Relaxed crystal structures

Li5Pd (P6322), relaxed in r2SCAN:
{"group": "P6_322", "cell": {"a": 4.927, "c": 9.028}, "sites": [["Pd", "2d", "1/3", "2/3", 0.75], ["Li", "2b", 0, 0, 0.25], ["Li", "2c", "1/3", "2/3", 0.25], ["Li", "6g", 0.3494, 0, 0]]}

Li4Pd (I4/m), relaxed in r2SCAN:
{"group": "I4/m", "cell": {"a": 6.106, "c": 4.127}, "sites": [["Pd", "2a", 0, 0, 0], ["Li", "8h", 0.2142, 0.3905, 0]]}

Li13Pd3 (C2/m), relaxed in r2SCAN:
{"group": "C2/m", "cell": {"a": 8.497, "b": 4.169, "c": 14.159, "beta": 94.02}, "sites": [["Pd", "2a", 0, 0, 0], ["Pd", "4i", 0.5509, 0, 0.311], ["Li", "4i", 0.3125, 0, 0.0515], ["Li", "4i", 0.6087, 0, 0.1247], ["Li", "4i", 0.9434, 0, 0.186], ["Li", "4i", 0.2436, 0, 0.2502], ["Li", "4i", 0.865, 0, 0.363], ["Li", "4i", 0.1715, 0, 0.423], ["Li", "2d", 0, 0.5, 0.5]]}

Li9Pd2 (C2/m), relaxed in r2SCAN:
{"group": "C2/m", "cell": {"a": 8.696, "b": 4.128, "c": 10.037, "beta": 105.49}, "sites": [["Li", "2a", 0, 0, 0], ["Li", "4i", 0.7184, 0, 0.1101], ["Li", "4i", 0.4526, 0, 0.1997], ["Pd", "4i", 0.1722, 0, 0.2744], ["Li", "4i", 0.9034, 0, 0.3597], ["Li", "4i", 0.6486, 0, 0.4541]]}

Li13Pd3 (P4/mmm), relaxed in r2SCAN:
{"group": "P4/mmm", "cell": {"a": 4.355, "c": 13.479}, "sites": [["Li", "1a", 0, 0, 0], ["Li", "1b", 0, 0, 0.5], ["Li", "1c", 0.5, 0.5, 0], ["Li", "2h", 0.5, 0.5, 0.2815], ["Li", "4i", 0, 0.5, 0.1575], ["Li", "4i", 0, 0.5, 0.387], ["Pd", "1d", 0.5, 0.5, 0.5], ["Pd", "2g", 0, 0, 0.2703]]}

Li13Pd3 (P4/m), relaxed in r2SCAN:
{"group": "P4/m", "cell": {"a": 12.357, "c": 8.208}, "sites": [["Li", "1a", 0, 0, 0], ["Pd", "1b", 0, 0, 0.5], ["Pd", "1c", 0.5, 0.5, 0], ["Pd", "1d", 0.5, 0.5, 0.5], ["Pd", "2e", 0, 0.5, 0], ["Pd", "2f", 0, 0.5, 0.5], ["Pd", "8l", 0.2513, 0.2543, 0.2515], ["Li", "4j", 0.1165, 0.2092, 0], ["Li", "4j", 0.5976, 0.1968, 0], ["Li", "4j", 0.1055, 0.6956, 0], ["Li", "4j", 0.6118, 0.6934, 0], ["Li", "4k", 0.1087, 0.2033, 0.5], ["Li", "4k", 0.6018, 0.196, 0.5], ["Li", "4k", 0.1113, 0.6899, 0.5], ["Li", "4k", 0.6085, 0.6907, 0.5], ["Li", "8l", 0.3575, 0.4479, 0.2492], ["Li", "8l", 0.8562, 0.4431, 0.2488], ["Li", "8l", 0.3604, 0.9443, 0.2505], ["Li", "8l", 0.8501, 0.94, 0.2665]]}

Li13Pd3 (P4/nmm), relaxed in r2SCAN:
{"group": "P4/nmm", "origin": 2, "cell": {"a": 4.378, "c": 26.71}, "sites": [["Li", "2a", 0.75, 0.25, 0], ["Li", "2b", 0.75, 0.25, 0.5], ["Pd", "2c", 0.25, 0.25, 0.0569], ["Pd", "2c", 0.25, 0.25, 0.8294], ["Pd", "2c", 0.25, 0.25, 0.2859], ["Li", "2c", 0.25, 0.25, 0.9434], ["Li", "2c", 0.25, 0.25, 0.1705], ["Li", "2c", 0.25, 0.25, 0.721], ["Li", "2c", 0.25, 0.25, 0.4156], ["Li", "2c", 0.25, 0.25, 0.5787], ["Li", "4f", 0.75, 0.25, 0.1136], ["Li", "4f", 0.75, 0.25, 0.2269], ["Li", "4f", 0.75, 0.25, 0.3412]]}
